Relaxed structures: amorphous SiO2/HfO2 with an oxide layer of 75% Ce and 25% Zr

Each slab has the added oxide between SiO2 below and HfO2 above. Learned potentials melted, quenched and relaxed it. DFT then relaxed only its middle, for up to 12 steps.

A slab (Ce6Hf24O112Si24Zr2), relaxed in r2SCAN:
168
Lattice="10.5 0 0 0 10.5 0 0 0 29" pbc="T T F"
O 0.8 4.905 5.143
O 2.121 7.28 5.127
O 3.674 9.359 5.433
O 4.831 1.484 5.537
O 0.813 2.128 5.489
O 10.127 7.461 5.498
O 3.021 3.514 5.604
Si 0.868 6.426 5.711
O 6.137 9.443 5.768
Si 1.425 3.586 5.892
O 0.05 10.174 5.901
Si 4.831 10.38 6.011
Si 3.241 7.932 6.099
Si 4.372 2.923 6.293
O 5.405 4.219 6.277
O 4.287 6.705 6.284
O 6.742 6.724 6.52
Si 9.913 8.779 6.452
Si 0.687 0.964 6.638
O 8.355 8.876 6.682
Si 6.857 8.357 6.764
Si 5.452 5.758 6.89
O 1.055 6.288 7.33
O 2.126 0.716 7.381
O 1.073 3.748 7.467
O 2.691 8.242 7.617
O 4.603 10.493 7.603
O 4.023 2.496 7.836
O 10.264 1.556 7.862
O 0.096 8.623 7.914
Si 3.498 0.993 8.233
Si 1.317 7.613 8.22
O 6.269 8.581 8.25
O 5.309 5.519 8.497
Si 0.381 2.865 8.621
O 9.678 3.717 9.236
O 1.475 2.55 9.744
O 1.295 7.149 9.748
O 3.309 0.752 9.803
Si 6.757 8.652 9.807
Si 5.076 6.037 9.991
O 8.337 8.668 10.041
O 6.116 7.231 10.389
O 3.657 6.603 10.551
Si 9.22 4.263 10.678
O 9.29 5.87 10.745
Si 2.263 1.575 10.758
O 6.058 9.76 10.78
O 7.747 3.581 10.91
O 5.507 4.924 11.069
Si 2.109 6.686 11.117
Ce 9.732 7.88 11.524
O 1.258 0.666 11.602
O 1.737 5.233 11.725
O 3.116 2.481 11.803
O 10.178 3.632 11.845
Si 6.585 4.015 11.92
O 1.495 7.79 12.102
Si 5.964 10.231 12.345
O 5.67 2.862 12.509
O 4.609 0.556 12.559
O 7.251 0.601 12.816
Si 0.676 4.542 12.773
O 8.191 7.461 12.802
Si 4.297 2.116 12.854
Ce 5.785 6.825 12.868
O 7.184 5.014 13.041
O 5.842 8.957 13.345
O 9.549 10.041 13.382
O 10.274 5.685 13.511
O 4.196 5.56 13.565
Ce 0.775 0.857 13.678
O 1.264 3.474 13.834
Si 8.316 0.402 14.043
O 3.808 2.39 14.346
O 2.332 10.155 14.327
O 9.051 1.797 14.482
Zr 8.543 6.097 14.451
O 6.592 6.737 14.817
Si 3.835 5.968 15.09
O 4.275 7.544 15.164
O 2.26 5.823 15.432
O 7.574 10.316 15.38
O 8.758 7.866 15.62
O 8.318 4.622 15.745
Ce 2.567 3.418 15.762
Ce 2.588 8.773 15.819
O 0.894 1.888 15.93
Ce 6.262 8.652 15.856
O 0.261 9.927 16.032
Zr 9.511 3.041 16.182
O 4.483 4.984 16.19
O 4.447 9.918 16.322
O 0.509 4.319 16.492
O 0.661 7.556 16.453
Si 9.918 8.6 16.459
Hf 1.03 0.704 17.579
O 2.874 1.769 17.601
Hf 1.127 5.927 17.564
O 9.474 1.289 17.66
O 2.971 7.107 17.748
O 6.184 6.764 17.839
O 9.335 9.057 17.932
O 8.972 3.669 18.03
O 9.558 6.311 18.017
O 6.323 9.381 18.014
O 2.432 9.719 17.996
O 6.204 1.371 18.059
O 2.645 4.452 18.055
Hf 4.434 0.312 18.228
O 6.085 4.2 18.166
Hf 7.835 5.405 18.342
Hf 4.481 5.536 18.292
Hf 7.884 0.231 18.473
O 0.921 1.66 19.356
Hf 2.603 2.999 19.517
O 1.011 6.816 19.452
Hf 2.621 8.206 19.528
Hf 6.121 2.812 19.583
Hf 9.687 2.769 19.633
Hf 9.726 7.856 19.615
Hf 6.169 8.027 19.572
O 4.294 1.752 19.708
O 7.862 6.896 19.815
O 4.408 6.977 19.783
O 7.944 1.644 19.88
O 4.431 9.531 19.87
O 0.797 4.068 20.029
O 4.322 4.248 19.996
O 7.893 9.445 20.047
O 7.828 4.227 20.08
O 0.792 9.254 20.052
O 2.606 3.026 21.673
O 6.104 3.028 21.675
O 9.605 3.022 21.677
O 2.606 8.274 21.689
O 6.104 8.275 21.689
O 9.605 8.271 21.688
O 2.606 0.3 21.877
O 6.108 0.3 21.879
O 9.606 0.295 21.881
O 9.608 5.55 21.875
O 2.605 5.552 21.874
O 6.111 5.552 21.879
Hf 0.856 4.437 22.159
Hf 4.357 4.44 22.159
Hf 7.858 4.438 22.163
Hf 0.857 9.686 22.173
Hf 4.356 9.687 22.173
Hf 7.855 9.685 22.175
Hf 2.607 1.776 23.259
Hf 6.107 1.776 23.26
Hf 9.607 1.771 23.261
Hf 2.607 7.019 23.268
Hf 6.108 7.021 23.27
Hf 9.608 7.018 23.268
O 0.859 3.066 23.63
O 4.353 3.068 23.63
O 7.852 3.065 23.632
O 0.857 8.313 23.644
O 4.355 8.313 23.644
O 7.852 8.312 23.646
O 0.857 0.628 23.691
O 4.357 0.629 23.689
O 7.857 0.626 23.694
O 0.856 5.872 23.69
O 4.356 5.873 23.688
O 7.862 5.872 23.693

A slab (Ce6Hf24O112Si24Zr2), relaxed in r2SCAN:
168
Lattice="10.5 0 0 0 10.5 0 0 0 29" pbc="T T F"
O 8.537 1.519 5.175
O 7.627 9.33 5.211
O 7.318 6.586 5.277
O 8.149 4.062 5.449
O 9.685 7.836 5.407
O 0.241 3.421 5.517
O 1.026 5.926 5.681
Si 9.214 2.897 5.834
O 5.529 4.662 5.822
Si 8.112 7.9 5.841
Si 7.677 0.293 5.905
Si 7.079 5.138 6.011
O 2.837 4.144 6.069
O 6.146 0.677 6.339
Si 1.261 4.443 6.319
Si 0.442 7.311 6.259
O 1.574 8.473 6.525
Si 4.309 4.074 6.747
O 4.557 2.524 7.059
O 8.451 0.153 7.323
O 9.367 2.627 7.432
O 7.882 7.853 7.462
O 7.405 5.312 7.603
Si 5.653 1.527 7.658
O 10.353 6.924 7.71
O 3.285 7.091 7.823
O 0.984 4.418 7.938
Si 2.449 8.462 7.909
Si 8.473 1.536 8.192
O 4.376 4.827 8.182
O 7.002 2.208 8.261
O 3.362 9.729 8.257
Si 7.291 6.694 8.451
O 5.745 7.101 8.599
Si 4.351 6.326 8.758
O 5.313 0.569 8.909
O 1.447 8.388 9.196
Si 0.177 7.36 9.281
Si 3.827 0.253 9.401
O 3.071 1.69 9.383
Si 0.794 4.447 9.54
O 8.867 1.361 9.748
O 8.067 6.274 9.819
O 0.548 5.98 10.005
O 10.143 3.499 10.113
O 3.702 6.382 10.214
O 2.134 3.955 10.274
O 9.788 8.274 10.304
Si 2.676 2.513 10.729
O 7.664 3.72 10.683
Si 8.92 2.656 10.753
O 3.575 10.068 10.823
Si 7.971 5.253 11.136
O 1.585 1.55 11.459
O 7.487 8.536 11.523
O 3.971 2.862 11.661
Si 3.648 6.786 11.757
Si 9.096 8.586 11.754
Ce 1.694 9.969 11.837
O 6.756 5.959 11.977
O 4.955 7.787 11.961
O 9.219 5.165 12.136
O 9.677 10.086 12.168
O 8.99 2.08 12.257
Si 6.515 7.519 12.322
O 2.508 7.803 12.307
O 3.881 5.41 12.571
Si 4.053 3.864 12.968
O 9.531 7.642 12.954
Si 9.116 0.777 13.239
O 2.749 0.069 13.533
O 5.349 3.385 13.848
O 7.744 0.256 13.877
O 2.863 3.307 13.938
O 6.492 7.915 13.885
Zr 9.742 5.858 13.963
Ce 4.185 8.8 14.111
O 5.176 0.208 14.238
O 1.196 5.66 14.227
O 10.196 1.067 14.407
Zr 3.684 1.638 14.618
O 7.841 5.574 14.909
O 3.802 6.934 14.852
O 9.744 3.892 15.046
Hf 6.74 0.125 15.618
Ce 6.757 3.646 15.655
O 10.206 7.299 15.659
O 2.288 8.973 15.658
Ce 1.95 6.65 15.816
O 2.119 1.247 15.929
Ce 6.891 7.145 15.929
O 5.12 1.789 16.148
O 7.844 1.784 16.077
Ce 10.14 2.38 16.199
O 5.397 8.898 16.158
O 5.587 5.301 16.304
O 8.152 9.207 16.308
Si 2.079 10.265 16.582
Hf 9.737 8.455 17.305
O 0.723 10.093 17.509
O 8.714 3.842 17.645
O 0.895 3.818 17.742
O 8.619 6.743 17.715
O 3.304 10.341 17.694
O 3.527 7.006 17.811
O 3.634 3.552 17.923
O 6.08 0.065 17.974
O 6.137 3.461 18.012
O 0.77 6.971 17.968
O 6.046 7.111 18.081
Hf 4.822 1.846 18.235
Hf 4.798 8.775 18.246
Hf 4.776 5.25 18.298
Hf 10.012 5.243 18.343
O 8.587 8.878 19.08
O 8.554 1.637 19.235
Hf 7.609 3.401 19.408
Hf 2.13 3.464 19.388
Hf 1.936 0.005 19.532
Hf 7.462 0.047 19.504
O 3.316 1.646 19.541
Hf 7.49 7.024 19.498
Hf 2.176 7.085 19.499
O 3.268 5.29 19.684
O 3.359 8.797 19.669
O 8.617 5.251 19.811
O 0.877 1.728 19.907
O 6.07 1.781 19.928
O 6.076 5.314 19.879
O 6.099 8.774 19.929
O 0.787 5.217 19.95
O 0.858 8.78 19.976
O 1.998 0.011 21.593
O 7.243 0.02 21.57
O 1.998 3.505 21.592
O 7.246 3.51 21.571
O 1.997 7.009 21.595
O 7.244 7.014 21.574
O 4.715 0.013 21.773
O 9.971 0.009 21.777
O 4.717 3.512 21.775
O 9.971 3.506 21.779
O 4.714 7.013 21.772
O 9.971 7.01 21.782
Hf 0.589 1.758 22.074
Hf 5.834 1.763 22.054
Hf 0.586 5.258 22.077
Hf 5.832 5.263 22.055
Hf 0.587 8.761 22.076
Hf 5.831 8.764 22.053
Hf 3.253 0.011 23.175
Hf 8.494 0.011 23.159
Hf 3.253 3.509 23.174
Hf 8.494 3.508 23.16
Hf 3.253 7.01 23.174
Hf 8.494 7.011 23.161
O 7.202 1.767 23.531
O 7.201 5.265 23.528
O 7.201 8.77 23.524
O 1.958 1.762 23.551
O 4.402 1.759 23.591
O 9.644 1.757 23.593
O 1.956 5.26 23.551
O 4.4 5.262 23.589
O 9.64 5.258 23.592
O 1.957 8.762 23.551
O 4.401 8.761 23.59
O 9.641 8.761 23.594

A slab (Ce6Hf24O112Si24Zr2), relaxed in r2SCAN:
168
Lattice="10.5 0 0 0 10.5 0 0 0 29" pbc="T T F"
O 0.289 7.352 5.044
O 8.168 8.371 5.043
O 7.539 0.433 5.203
O 2.95 8.216 5.249
O 5.524 9.154 5.174
O 8.546 5.795 5.252
O 7.878 3.098 5.578
Si 9.219 7.242 5.577
Si 7.068 9.426 5.645
O 3.415 0.221 5.905
O 10.325 4.081 5.95
Si 4.06 9.236 5.904
O 9.895 1.526 5.972
Si 1.636 7.568 5.971
Si 8.265 1.59 6.08
O 1.94 2.366 6.098
Si 8.732 4.411 6.071
Si 0.412 2.685 6.514
O 2.099 6.208 6.744
Si 2.875 1.327 6.949
O 9.375 7.399 7.195
O 1.203 8.597 7.161
O 7.112 9.356 7.277
O 4.313 8.902 7.455
O 4.19 2.051 7.595
O 8.316 4.594 7.615
O 7.849 1.303 7.659
O 9.588 9.929 7.908
Si 10.303 8.498 7.958
O 1.874 0.763 8.139
O 0.317 2.795 8.143
O 5.764 4.244 8.144
O 3.12 4.274 8.169
Si 2.657 5.803 8.218
Si 8.041 10.284 8.244
Si 4.426 3.384 8.497
O 3.954 6.67 8.674
Si 7.218 4.543 8.79
Si 4.462 8.209 8.906
Si 0.932 1.69 9.172
O 1.463 5.902 9.293
O 7.206 5.947 9.547
O 10.403 8.012 9.515
O 5.908 8.294 9.59
O 7.862 10.232 9.847
O 10.251 0.86 9.897
O 7.525 3.38 9.897
O 3.399 8.914 9.919
O 4.506 2.979 10.021
Si 0.491 6.657 10.317
O 1.667 2.4 10.437
Si 9.035 0.412 10.83
O 9.68 5.883 10.823
Ce 7.591 7.538 10.793
O 4.272 0.586 11.16
Si 3.308 9.773 11.293
Si 4.51 2.157 11.383
Si 7.475 2.94 11.433
O 8.438 1.67 11.623
O 1.339 7.219 11.614
O 1.767 10.048 11.629
O 9.32 9.725 11.85
O 5.984 2.52 11.995
Si 1.796 2.927 11.989
O 6.192 7.04 12.131
O 1.244 4.424 12.186
O 3.386 2.776 12.338
O 7.86 4.071 12.532
Hf 0.458 8.799 12.546
O 3.915 8.872 12.521
Ce 4.141 6.853 12.81
O 9.466 7.321 12.994
O 1.097 2.012 13.148
Ce 9.931 5.31 13.151
O 4.767 4.944 13.257
Zr 6.34 4.101 14.037
O 1.072 8.867 14.371
O 6.251 2.202 14.638
Si 0.951 2.483 14.713
O 6.003 9.936 14.701
O 10.479 3.765 14.776
O 7.693 5.365 14.804
O 5.445 7.228 14.766
O 2.758 6.813 15.066
Si 6.171 0.869 15.496
O 0.461 1.138 15.497
O 2.386 2.873 15.469
O 10.297 6.421 15.489
Si 5.995 8.536 15.509
O 4.91 4.307 15.955
Hf 1.133 7.903 16.02
O 7.486 8.211 16.173
Hf 8.52 6.322 16.285
O 7.469 0.691 16.415
O 4.789 1.007 16.423
Ce 4.149 6.297 16.465
Hf 3.834 2.832 16.787
O 4.947 8.62 16.778
O 10.077 9.123 16.806
O 2.251 9.394 17.036
Hf 0.748 0.398 17.233
O 8.387 4.573 17.328
Hf 8.191 9.753 17.554
O 2.195 6.585 17.723
O 2.679 1.213 17.921
O 0.306 2.475 17.916
O 6.081 6.228 17.858
Hf 4.03 10.113 17.928
O 9.815 6.502 18.013
Ce 0.623 4.605 18.08
O 9.5 0.487 18.307
O 2.781 3.794 18.27
O 5.547 3.012 18.401
O 6.101 10.265 18.541
Hf 6.998 4.515 18.647
O 8.061 8.433 19.126
O 3.916 8.668 19.33
Hf 6.196 1.508 19.635
O 7.872 3.018 19.63
Ce 5.963 7.613 19.578
O 0.865 8.552 19.611
Hf 9.607 1.946 19.7
Zr 2.279 2.236 19.72
Hf 2.441 7.298 19.655
Hf 9.764 7.47 19.721
O 4.228 0.985 20.04
O 0.889 0.835 20.137
O 0.644 3.453 20.062
O 7.635 5.894 20.088
O 0.815 6.007 20.115
O 4.277 6.194 20.12
O 7.915 0.631 20.259
O 2.554 1.916 21.795
O 6.051 1.913 21.794
O 9.554 1.911 21.794
O 2.547 7.164 21.789
O 6.053 7.161 21.791
O 9.556 7.161 21.791
O 2.552 4.638 21.985
O 6.054 4.636 21.985
O 9.553 4.633 21.981
O 2.554 9.89 21.986
O 6.053 9.886 21.983
O 9.553 9.885 21.982
Hf 0.804 0.506 22.276
Hf 4.304 0.506 22.277
Hf 7.804 0.503 22.276
Hf 0.802 5.755 22.273
Hf 4.303 5.753 22.273
Hf 7.805 5.753 22.274
Hf 2.553 3.17 23.378
Hf 6.053 3.168 23.377
Hf 9.553 3.169 23.376
Hf 2.552 8.418 23.374
Hf 6.053 8.418 23.373
Hf 9.553 8.418 23.374
O 0.803 1.878 23.749
O 7.803 1.877 23.745
O 0.803 7.127 23.747
O 4.299 7.128 23.741
O 7.805 7.127 23.744
O 4.304 1.879 23.75
O 0.801 4.32 23.803
O 4.302 4.32 23.803
O 7.805 4.319 23.804
O 0.802 9.569 23.803
O 4.303 9.568 23.803
O 7.802 9.568 23.802

A slab (Ce6Hf24O112Si24Zr2), relaxed in r2SCAN:
168
Lattice="10.5 0 0 0 10.5 0 0 0 30" pbc="T T F"
O 8.62 4.161 5.478
O 0.747 5.16 5.636
O 5.714 4.137 5.67
O 2.702 7.331 5.763
O 5.277 7.773 5.949
O 3.892 2.138 6.098
Si 7.195 4.681 6.148
O 7.341 6.293 6.087
Si 10.064 4.243 6.297
O 3.81 9.864 6.275
O 3.202 4.806 6.386
Si 2.022 5.938 6.353
Si 4.367 3.67 6.52
Si 3.845 8.242 6.517
O 0.061 2.708 6.646
O 7.486 8.92 6.736
Si 6.628 7.547 6.803
O 9.301 0.423 6.916
Si 3.911 0.792 7.056
O 9.757 8.275 7.649
Si 8.727 9.537 7.567
O 7.202 4.192 7.686
O 9.688 4.899 7.749
O 1.394 6.51 7.735
Si 9.943 1.676 7.771
O 2.667 0.768 8.066
O 5.21 1.019 8.052
O 4.679 3.568 8.11
O 3.847 7.892 8.121
O 6.277 7.185 8.37
Si 0.535 7.675 8.456
Si 8.517 4.153 8.606
O 8.979 2.593 8.722
O 1.433 8.998 8.699
O 0.371 0.977 8.902
Si 5.148 2.332 9.038
O 8.257 10.079 9.017
Si 1.675 0.043 9.103
Si 4.896 7.31 9.228
O 6.518 2.637 9.842
O 10.475 7.036 9.822
O 8.191 5.003 9.925
O 4.558 5.96 10.086
O 4.005 2.281 10.184
O 4.886 8.414 10.364
O 2.246 0.097 10.585
O 2.067 5.711 10.613
Si 8.35 10.09 10.685
Si 0.615 6.24 11.076
O 7.931 1.05 11.264
Si 3.507 5.662 11.294
O 7.183 9.114 11.339
Si 7.078 2.402 11.372
O 10.278 4.888 11.434
Si 8.65 4.97 11.487
O 9.604 9.49 11.484
O 4.848 0.033 11.556
Si 5.623 9.11 11.591
Si 4.194 2.693 11.729
Si 3.244 0.092 11.812
O 8.009 3.567 12.004
O 3.759 4.216 11.991
O 5.699 2.461 12.255
O 0.639 7.225 12.345
O 8.28 6.268 12.374
O 3.135 1.639 12.453
O 3.465 6.668 12.573
O 2.814 9.31 12.708
O 5.286 8.403 13.011
Ce 9.351 8.049 13.247
Si 3.713 8.095 13.357
O 0.434 1.227 14.341
O 7.34 1.329 14.321
O 4.031 0.145 14.619
O 10.326 6.509 14.654
Ce 2.454 1.504 14.767
O 3.358 7.762 14.882
Ce 1.864 5.863 15.146
O 9.149 9.632 15.096
Zr 9.12 1.245 15.225
O 4.603 2.657 15.324
O 1.782 3.707 15.293
Hf 5.732 0.794 15.373
O 7.951 7.355 15.474
O 9.411 3.317 15.682
O 6.058 9.267 15.801
Ce 8.766 5.441 15.996
O 3.642 5.52 16.3
Hf 7.913 9.018 16.636
Ce 5.09 7.376 16.667
O 7.552 0.645 16.838
O 6.805 5.381 16.864
O 0.474 5.463 16.865
O 2.382 1.792 16.96
Zr 0.601 3.086 16.99
O 10.246 1.198 17.125
Ce 4.168 3.438 17.211
O 4.974 1.116 17.276
O 6.669 8 18.065
O 4.173 8.616 18.154
O 6.157 3.274 18.387
O 9.665 3.806 18.379
O 1.88 3.966 18.436
O 9.139 9.117 18.376
Hf 6.709 1.369 18.527
Hf 3.644 0.142 18.601
O 8.847 6.268 18.615
O 1.729 9.776 18.587
O 4.881 5.765 18.663
Hf 10.383 0.17 18.888
Hf 6.945 5.37 18.943
Hf 0.328 5.584 18.93
O 2.248 6.529 18.995
O 5.601 0.007 19.386
O 8.5 1.319 19.455
O 3.583 1.969 19.455
Si 3.642 5.985 19.688
O 0.529 1.831 19.924
Hf 8.757 7.966 20.124
Hf 5.598 8.545 20.055
Hf 2.142 3.013 20.207
Hf 9.239 3.021 20.199
O 0.185 7.184 20.193
Hf 1.962 8.371 20.169
O 6.956 6.907 20.315
O 7.641 4.234 20.458
O 3.573 9.732 20.538
O 0.358 4.382 20.626
O 3.487 4.623 20.552
O 3.926 7.271 20.6
O 0.24 9.631 20.641
O 7.407 9.397 20.659
O 2.052 3.188 22.269
O 5.55 3.193 22.266
O 9.059 3.188 22.269
O 2.055 8.437 22.277
O 5.554 8.442 22.274
O 9.063 8.437 22.277
O 2.051 0.465 22.472
O 5.552 0.467 22.466
O 9.055 0.464 22.471
O 2.053 5.716 22.47
O 5.555 5.72 22.462
O 9.056 5.716 22.466
Hf 7.304 4.606 22.75
Hf 0.305 4.603 22.754
Hf 3.804 4.605 22.75
Hf 0.304 9.851 22.763
Hf 3.801 9.854 22.759
Hf 7.303 9.854 22.758
Hf 2.052 1.943 23.857
Hf 5.551 1.943 23.851
Hf 9.053 1.94 23.855
Hf 2.055 7.188 23.861
Hf 5.556 7.189 23.856
Hf 9.057 7.187 23.86
O 0.302 3.236 24.23
O 3.801 3.238 24.225
O 7.301 3.237 24.221
O 0.307 8.484 24.239
O 3.803 8.485 24.233
O 7.306 8.485 24.23
O 0.301 0.795 24.285
O 3.803 0.797 24.281
O 7.3 0.797 24.279
O 0.304 6.041 24.282
O 3.808 6.043 24.278
O 7.305 6.043 24.277

A slab (Ce6Hf24O112Si24Zr2), relaxed in r2SCAN:
168
Lattice="10.5 0 0 0 10.5 0 0 0 29" pbc="T T F"
O 6.755 5.609 5.135
O 3.919 6.022 5.125
O 9.316 6.219 5.143
O 10.026 8.776 5.142
O 8.464 3.611 5.31
O 1.366 6.71 5.308
O 8.96 0.891 5.524
Si 8.218 5.173 5.709
Si 10.4 7.28 5.709
O 2.693 2.35 5.822
Si 5.292 5.45 5.809
O 5.055 3.831 5.876
O 0.951 0.298 5.989
Si 9.948 10.167 5.992
Si 8.991 2.382 6.229
Si 2.692 6.386 6.16
O 4.995 1.237 6.517
Si 4.161 2.634 6.494
O 0.071 2.704 6.501
Si 1.38 1.749 6.588
O 3.12 7.67 7.054
O 5.299 9.043 7.128
O 5.401 6.365 7.176
O 2.547 5.173 7.253
O 8.339 5.241 7.328
O 10.437 7.407 7.34
O 9.418 9.768 7.49
Si 5.199 0.071 7.643
O 8.08 2.36 7.582
Si 4.609 7.704 7.711
O 3.86 3.095 8.016
O 1.715 1.569 8.151
Si 9.597 8.398 8.34
O 6.625 0.3 8.35
O 3.906 0.121 8.621
Si 3.162 4.442 8.581
O 8.208 7.57 8.609
Si 8.342 5.941 8.768
Si 7.56 1.558 8.922
Si 2.496 0.561 9.137
O 4.617 7.802 9.328
O 1.792 9.649 9.375
O 4.118 5.325 9.519
O 1.977 4.018 9.639
O 7.049 5.362 9.57
O 9.647 5.592 9.636
O 10.243 8.41 9.789
O 8.682 0.901 9.926
O 6.918 2.734 9.892
O 2.187 7.084 9.9
Si 3.761 6.742 10.222
Si 1.281 8.39 10.212
O 10.264 2.852 10.466
O 2.773 1.239 10.552
Si 6.993 4.171 10.679
Si 1.07 3.708 10.929
Si 9.583 1.524 11.143
Si 9.547 5.554 11.268
O 0.393 0.595 11.504
O 8.323 4.517 11.63
O 0.523 5.024 11.702
O 5.802 4.357 11.752
O 4.044 6.858 11.809
O 1.312 8.502 11.829
Si 1.855 1.238 11.87
O 9.333 6.992 11.918
O 1.738 2.84 12.164
O 8.85 1.737 12.565
O 2.584 0.422 13.032
O 6.589 7.566 13.117
Ce 3.18 8.559 13.151
Zr 10.264 8.029 13.336
Ce 5.81 5.659 13.444
O 6.466 10.258 13.442
Si 7.052 8.843 13.994
O 8.677 9.003 14.009
O 1.57 8.424 14.324
O 10.117 6.373 14.388
Hf 8.862 1.511 14.553
O 6.774 2.175 14.72
O 0.203 0.861 14.796
O 4.848 4.308 14.842
O 4.056 9.744 14.775
O 4.042 6.932 14.9
Hf 5.732 0.468 15.176
Ce 2.283 0.916 15.27
O 7.253 5.391 15.37
O 9.013 3.246 15.545
O 6.259 8.734 15.453
O 4.224 1.736 15.593
O 7.823 0.22 15.969
Ce 3.201 4.883 15.991
O 1.812 3.036 16.149
Ce 9.529 5.433 16.068
Ce 6.712 3.53 16.344
Hf 4.298 8.345 16.304
O 1.446 5.877 16.392
O 2.648 9.728 16.814
O 5.731 0.285 17.487
O 8.687 7.193 17.524
Si 7.41 0.216 17.553
O 5.29 4.941 17.681
O 3.259 7.281 17.713
O 0.216 1.076 17.92
O 7.946 4.631 17.886
O 5.625 7.956 17.9
O 7.823 1.708 18.019
Hf 1.3 2.825 18.091
O 0.084 4.588 18.072
Hf 6.913 6.398 18.21
O 0.672 8.127 18.225
O 2.718 4.332 18.356
Hf 1.514 10.021 18.439
Hf 1.584 6.271 18.478
O 2.733 1.443 18.601
O 8.247 9.809 18.651
Hf 9.45 8.047 19.342
Hf 4.487 0.825 19.444
Zr 9.245 1.284 19.521
Hf 4.338 4.652 19.511
Hf 4.288 7.959 19.526
Hf 9.188 4.578 19.613
O 3.084 9.625 19.6
O 5.09 2.752 19.84
O 8.129 6.431 19.831
O 0.296 2.8 19.942
O 3.015 6.306 19.95
O 5.587 6.266 19.941
O 0.169 6.319 19.982
O 5.543 9.725 20.039
O 0.043 9.859 19.989
O 8.278 2.914 20.102
O 4.321 1.045 21.64
O 9.571 1.05 21.638
O 4.324 4.546 21.641
O 9.574 4.551 21.64
O 9.578 8.043 21.641
O 4.326 8.051 21.643
O 1.595 1.045 21.834
O 6.845 1.046 21.837
O 1.599 4.546 21.836
O 6.849 4.547 21.835
O 1.604 8.045 21.834
O 6.851 8.044 21.836
Hf 0.481 2.796 22.121
Hf 5.731 2.796 22.124
Hf 0.483 6.296 22.125
Hf 5.735 6.295 22.125
Hf 0.484 9.793 22.121
Hf 5.732 9.794 22.125
Hf 3.067 1.044 23.223
Hf 8.316 1.046 23.222
Hf 3.067 4.543 23.224
Hf 8.319 4.546 23.224
Hf 3.07 8.044 23.226
Hf 8.32 8.044 23.225
O 4.358 2.795 23.593
O 9.608 2.798 23.59
O 4.361 6.293 23.594
O 9.612 6.295 23.596
O 1.919 9.793 23.65
O 4.361 9.796 23.598
O 9.611 9.797 23.589
O 1.918 2.793 23.651
O 7.168 2.797 23.652
O 1.92 6.295 23.654
O 7.171 6.295 23.654
O 7.17 9.794 23.651
